Relaxed structures: Ba0.5Pb0.5Hf0.25Ti0.75O3/BiSc0.75In0.25O3 on BiSc0.75In0.25O3(001)

Each layer is strained to the substrate's lattice, and an alloy is one ordered cell. In a superlattice, the layers' middles were held while the interfaces relaxed.

Bulk Ba0.5Pb0.5Hf0.25Ti0.75O3, strained in its (001) plane, started from a⁻a⁻c⁺ tilts (Ba0.5Pb0.5Hf0.25Ti0.75O3), relaxed in r2SCAN:
{"group": "P-1", "cell": {"a": 5.721, "b": 5.721, "c": 7.984, "alpha": 90.0, "beta": 90.0, "gamma": 90.0}, "sites": [["Ba", "2i", 0.4998, 0, 0.2533], ["Hf", "1a", 0, 0, 0], ["O", "2i", 0.0001, 0, 0.7409], ["O", "2i", 0.2472, 0.7471, 0.5], ["O", "2i", 0.2474, 0.2527, 0.5], ["O", "2i", 0.2577, 0.2567, 0], ["O", "2i", 0.2578, 0.7434, 0], ["O", "2i", 0.4995, 0.5, 0.746], ["Pb", "2i", 0.0013, 0.5, 0.7386], ["Ti", "1b", 0, 0, 0.5], ["Ti", "1e", 0.5, 0.5, 0], ["Ti", "1h", 0.5, 0.5, 0.5]]}

Bulk Ba0.5Pb0.5Hf0.25Ti0.75O3, strained in its (001) plane, started from a⁻a⁻c⁻ tilts (Ba0.5Pb0.5Hf0.25Ti0.75O3), relaxed in r2SCAN:
{"group": "P2/m", "cell": {"a": 5.721, "b": 5.721, "c": 7.989, "beta": 90.06}, "sites": [["Ba", "2m", 0.4972, 0, 0.2534], ["Hf", "1a", 0, 0, 0], ["O", "2m", 0.0007, 0, 0.7409], ["O", "2n", 0.4922, 0.5, 0.746], ["O", "4o", 0.2477, 0.2527, 0.5005], ["O", "4o", 0.2579, 0.2566, 0.9993], ["Pb", "2n", 0.0206, 0.5, 0.7389], ["Ti", "1c", 0, 0, 0.5], ["Ti", "1e", 0.5, 0.5, 0], ["Ti", "1h", 0.5, 0.5, 0.5]]}

Bulk BiSc0.75In0.25O3, strained in its (001) plane, started from a⁻a⁻c⁻ tilts (BiSc0.75In0.25O3), relaxed in r2SCAN:
{"group": "P-1", "cell": {"a": 5.721, "b": 5.721, "c": 8.37, "alpha": 90.08, "beta": 90.11, "gamma": 90.0}, "sites": [["Bi", "2i", 0.0001, 0.437, 0.7139], ["Bi", "2i", 0.4997, 0.0681, 0.7813], ["In", "1a", 0, 0, 0], ["O", "2i", 0.0894, 0.0385, 0.7446], ["O", "2i", 0.1897, 0.3084, 0.4787], ["O", "2i", 0.223, 0.7146, 0.0685], ["O", "2i", 0.2728, 0.7745, 0.4386], ["O", "2i", 0.3231, 0.1858, 0.0193], ["O", "2i", 0.4165, 0.4655, 0.7517], ["Sc", "1b", 0, 0, 0.5], ["Sc", "1e", 0.5, 0.5, 0], ["Sc", "1h", 0.5, 0.5, 0.5]]}

A superlattice of the two layers (5 Ba, 13 Bi, 3 Hf, 3 In, 72 O, 6 Pb, 10 Sc and 8 Ti atoms), relaxed in r2SCAN:
120
Lattice="5.721 0 0 0 5.721 0 0.0449 -0.0148 48.2063" pbc="T T T"
O 3.985 1.13 0.044
O 4.63 3.983 0.114
O 0.108 5.677 2.02
O 2.911 2.859 2.084
Pb 5.408 2.978 2.122
Ba 2.81 5.707 2.059
O 4.387 4.273 3.945
Ti 5.628 0.051 3.991
O 1.471 1.4 4.041
O 4.351 1.369 3.985
Ti 2.635 2.852 3.995
O 1.478 4.245 4.042
Pb 5.454 2.944 5.939
O 5.705 5.654 5.918
Ba 2.819 0.001 5.979
O 3.003 2.863 5.969
Hf 5.722 0 7.984
O 1.476 1.468 7.984
O 4.247 1.469 7.983
Ti 2.861 2.86 7.984
O 1.475 4.252 7.984
O 4.247 4.253 7.984
Ba 2.862 0 10.006
O 2.858 2.86 10.012
O 5.722 0 10.053
Pb 5.729 2.861 10.071
Ti 5.722 0 11.976
O 1.415 1.447 11.976
O 4.307 1.446 11.976
Ti 2.862 2.86 11.976
O 1.416 4.275 11.976
O 4.308 4.274 11.976
Ba 2.861 0 13.945
O 5.722 0 13.899
O 2.865 2.861 13.94
Pb 5.715 2.86 13.881
Ti 2.902 2.86 15.933
O 1.427 4.227 15.937
Hf 5.729 -0.005 15.975
O 1.434 1.466 15.954
O 4.205 1.454 15.962
O 4.196 4.259 15.951
Pb 0.285 2.852 18.003
O 2.69 2.861 17.981
Ba 2.895 5.714 18.001
O 5.721 5.677 18.034
O 4.203 1.417 19.871
Ti 3.081 2.868 19.919
O 4.231 4.246 19.906
O 1.286 1.417 19.989
O 1.36 4.313 20.03
Ti 0.117 5.705 19.965
O 5.359 -0.004 21.887
O 2.848 2.618 21.877
Pb 0.323 2.899 21.865
Bi 3.154 0.307 22.075
O 1.957 4.697 23.584
O 1.068 1.894 23.91
O 3.917 1.069 24.038
Sc 2.881 2.91 23.981
In 0.13 5.69 23.998
O 4.662 3.956 24.462
Bi 0.095 2.651 25.92
O 2.275 3.151 26.031
O 0.701 0.154 26.073
Bi 2.923 5.417 26.084
O 4.615 4.025 27.548
O 3.964 1.116 27.594
Sc 5.72 0.017 28.025
Sc 2.948 2.863 28.05
O 1.865 4.668 28.396
O 1.117 1.783 28.487
Bi 2.842 0.217 30.013
O 3.574 2.676 30.046
Bi 0.087 3.051 30.02
O 5.065 5.547 30.011
O 1.102 1.79 31.572
O 1.857 4.618 31.594
In 5.739 -0.006 32.052
Sc 2.879 2.855 32.052
O 3.901 1.091 32.51
O 4.656 3.919 32.532
O 0.711 0.183 34.104
Bi 5.704 2.653 34.096
O 2.215 3.04 34.078
Bi 2.933 5.504 34.077
O 3.961 1.093 35.635
O 4.683 3.942 35.649
Sc 5.746 -0.008 36.091
Sc 2.886 2.852 36.091
O 1.088 1.763 36.533
O 1.81 4.612 36.546
Bi 2.839 0.201 38.104
O 3.556 2.665 38.104
Bi 0.067 3.052 38.085
O 5.06 5.522 38.078
O 1.11 1.784 39.636
O 1.86 4.609 39.651
In 5.749 -0.012 40.113
Sc 2.883 2.855 40.117
O 3.902 1.084 40.573
O 4.653 3.926 40.62
O 0.734 0.184 42.142
O 2.213 3.033 42.121
Bi 2.95 5.517 42.141
Bi 5.706 2.641 42.166
O 3.993 1.096 43.673
O 4.748 3.895 43.791
Sc 0.073 0.006 44.126
Sc 2.846 2.856 44.124
O 1.142 1.726 44.577
O 1.79 4.599 44.594
O 3.491 2.695 46.094
Bi 5.684 3.142 46.083
O 5.181 5.486 46.118
Bi 2.818 0.26 46.207
O 1.265 1.613 47.714
O 1.768 4.597 47.784
Sc 2.921 2.881 48.13
Hf 5.713 0.04 48.155
